Relaxed surfaces of TiRuMo2U8 (Pmmm)

Miller indices refer to the conventional cell with roughly a = 4.7 Å, b = 8.2 Å, c = 5.3 Å. A slab's termination, or an adsorbate's site, needn't be the most stable one. Unless it was free, the lattice is the bulk crystal's, which may come from another functional.

A (001) slab (8 Mo, 4 Ru, 4 Ti and 32 U atoms), relaxed in LDA:
48
Lattice="8.1934 0 0 0 9.4429 0 0 0 25.9966" pbc="T T F"
Mo 4.097 7.114 8.078
Ru 0 9.431 8.168
U 2.76 0.001 8.981
U 5.434 0.001 8.981
U 2.605 4.768 9.024
U 5.588 4.768 9.024
U 1.368 7.093 8.968
U 6.825 7.093 8.968
U 1.398 2.32 9.063
U 6.796 2.32 9.063
Mo 4.097 2.417 10.055
Ti 0 4.689 10.118
Ti 0 9.425 10.546
Mo 4.097 7.072 10.551
U 2.729 0.018 11.628
U 5.464 0.018 11.628
U 1.353 2.375 11.626
U 6.841 2.375 11.626
U 2.721 4.71 11.629
U 5.473 4.71 11.629
U 1.343 7.047 11.595
U 6.851 7.047 11.595
Mo 4.097 2.363 12.807
Ru 0 4.708 12.828
Mo 4.097 7.085 13.189
Ru 0 9.429 13.169
U 1.343 2.325 14.401
U 6.851 2.325 14.401
U 2.729 4.739 14.369
U 5.464 4.739 14.369
U 1.353 7.096 14.371
U 6.841 7.096 14.371
U 2.721 9.431 14.368
U 5.473 9.431 14.368
Mo 4.097 2.35 15.446
Ti 0 4.704 15.451
Mo 4.097 7.138 15.942
Ti 0 9.411 15.878
U 1.398 7.041 16.934
U 6.796 7.041 16.934
U 2.605 0.047 16.973
U 5.588 0.047 16.973
U 1.368 2.371 17.029
U 6.825 2.371 17.029
U 2.76 4.722 17.016
U 5.434 4.722 17.016
Ru 0 4.709 17.829
Mo 4.097 2.392 17.918

A (001) slab (4 Mo, 2 Ru, 2 Ti and 16 U atoms), relaxed in LDA with the first 12 atoms held:
24
Lattice="4.7214 0 0 0 8.1934 0 0 0 24.688" pbc="T T F"
Ru 0 0 10.354
Mo 2.361 4.097 10.354
U 2.361 1.343 11.69
U 0 2.714 11.68
U 0 5.479 11.68
U 2.361 6.85 11.69
Ti 0 0 12.998
Mo 2.361 4.097 12.998
U 2.361 1.343 14.307
U 0 2.714 14.316
U 0 5.479 14.316
U 2.361 6.85 14.307
Ti 0 0 7.862
Mo 2.361 4.097 7.957
U 2.361 1.329 8.97
U 0 2.694 8.953
U 0 5.499 8.953
U 2.361 6.864 8.97
Ru 0 0 15.908
Mo 2.361 4.097 15.878
U 0 2.619 16.847
U 0 5.575 16.847
U 2.361 1.303 16.9
U 2.361 6.89 16.9

A (011) slab (6 Mo, 3 Ru, 3 Ti and 24 U atoms), relaxed in LDA with the first 12 atoms held:
36
Lattice="4.7214 0 0 0 9.7518 0 0 0 27.2926" pbc="T T F"
U 0 1.565 12.189
U 2.361 6.465 12.153
Mo 2.361 3.442 12.547
Ru 0 8.318 12.547
U 2.361 0.419 12.94
U 0 5.319 12.904
U 0 2.995 14.404
U 2.361 7.914 14.397
Ti 0 0 14.768
Mo 2.361 4.876 14.768
U 2.361 1.838 15.139
U 0 6.757 15.133
U 2.361 3.566 7.783
U 0 8.463 7.814
Mo 2.361 0.727 8.107
Ru 0 5.671 8.271
U 0 2.381 8.378
U 2.361 7.274 8.436
U 0 0.119 9.897
U 2.361 5.007 9.912
Mo 2.361 2.01 10.368
Ti 0 6.917 10.423
U 0 3.834 10.626
U 2.361 8.693 10.641
U 2.361 9.361 16.623
U 0 4.473 16.721
Ru 0 1.428 16.932
Mo 2.361 6.315 16.947
U 0 8.208 17.332
U 2.361 3.303 17.506
U 2.361 0.992 18.832
U 0 5.996 18.929
Ti 0 2.69 19.162
Mo 2.361 7.614 19.248
U 2.361 4.826 19.542
U 0 9.514 19.467

A (112) slab (10 Mo, 5 Ru, 5 Ti and 40 U atoms), relaxed in LDA:
60
Lattice="9.4564 0 0 -4.7147 9.742 0 0 0 25.0589" pbc="T T F"
U 2.385 4.81 7.762
U 7.096 4.765 7.776
U 0.01 9.514 7.816
U 4.754 9.557 7.836
Ti 0.012 2.697 8.098
Mo 2.387 7.595 8.062
Mo 4.728 2.698 8.161
Ru -2.376 7.552 8.216
U 2.342 1.001 8.426
U 7.123 0.988 8.429
U 0.004 5.95 8.402
U 4.748 5.999 8.381
U 2.341 3.301 9.811
U 7.127 3.311 9.818
U 0.015 8.168 9.937
U 4.735 8.191 9.972
Ru 0.003 1.427 10.37
Mo 4.732 1.413 10.355
Ti -2.354 6.27 10.387
Mo 2.374 6.304 10.363
U -0.006 4.482 10.576
U 4.741 4.486 10.613
U -2.365 9.333 10.661
U 2.389 9.356 10.662
U 2.354 1.873 12.138
U 7.112 1.87 12.178
U -0.005 6.722 12.193
U 4.759 6.75 12.171
Ti 0 0 12.529
Mo 4.728 0 12.529
Ru -2.357 4.871 12.529
Mo 2.371 4.871 12.529
U -0.017 2.992 12.887
U 4.747 3.02 12.865
U -2.371 7.872 12.881
U 2.388 7.869 12.921
U 2.352 0.386 14.396
U 7.107 0.409 14.398
U 0 5.256 14.446
U 4.748 5.26 14.483
Mo 2.368 3.438 14.696
Ti 7.096 3.472 14.672
Mo 0.01 8.329 14.704
Ru 4.739 8.315 14.689
U 0.007 1.551 15.087
U 4.726 1.574 15.122
U -2.385 6.431 15.241
U 2.401 6.441 15.248
U 2.399 8.741 16.633
U -2.381 8.754 16.629
U -0.006 3.743 16.678
U 4.738 3.792 16.657
Ru 7.118 2.19 16.843
Mo 0.014 7.044 16.898
Mo 2.354 2.147 16.997
Ti 4.73 7.045 16.961
U -0.013 0.185 17.223
U 4.731 0.228 17.243
U 2.357 4.932 17.297
U -2.354 4.977 17.283

A (100) slab (6 Mo, 3 Ru, 3 Ti and 24 U atoms), relaxed in LDA with the first 12 atoms held:
36
Lattice="5.2883 0 0 0 8.1934 0 0 0 27.2236" pbc="T T F"
Ti 0 0 12.431
Ru 2.644 0 12.431
U 1.318 2.714 12.431
U 3.97 2.714 12.431
U 1.318 5.479 12.431
U 3.97 5.479 12.431
U 1.309 1.343 14.792
U 3.98 1.343 14.792
Mo 0 4.097 14.792
Mo 2.644 4.097 14.792
U 1.309 6.85 14.792
U 3.98 6.85 14.792
Ti 0 0 7.543
Ru 2.644 0 7.792
U 1.305 2.754 7.782
U 3.983 2.754 7.782
U 1.305 5.439 7.782
U 3.983 5.439 7.782
U 1.301 1.337 10.064
U 3.987 1.337 10.064
Mo 0 4.097 10.118
Mo 2.644 4.097 10.106
U 1.301 6.856 10.064
U 3.987 6.856 10.064
Ti 0 0 17.143
Ru 2.644 0 17.113
U 1.324 2.718 17.154
U 3.964 2.718 17.154
U 1.324 5.475 17.154
U 3.964 5.475 17.154
U 1.334 1.327 19.457
U 3.954 1.327 19.457
Mo 0 4.097 19.534
U 1.334 6.867 19.457
U 3.954 6.867 19.457
Mo 2.644 4.097 19.566
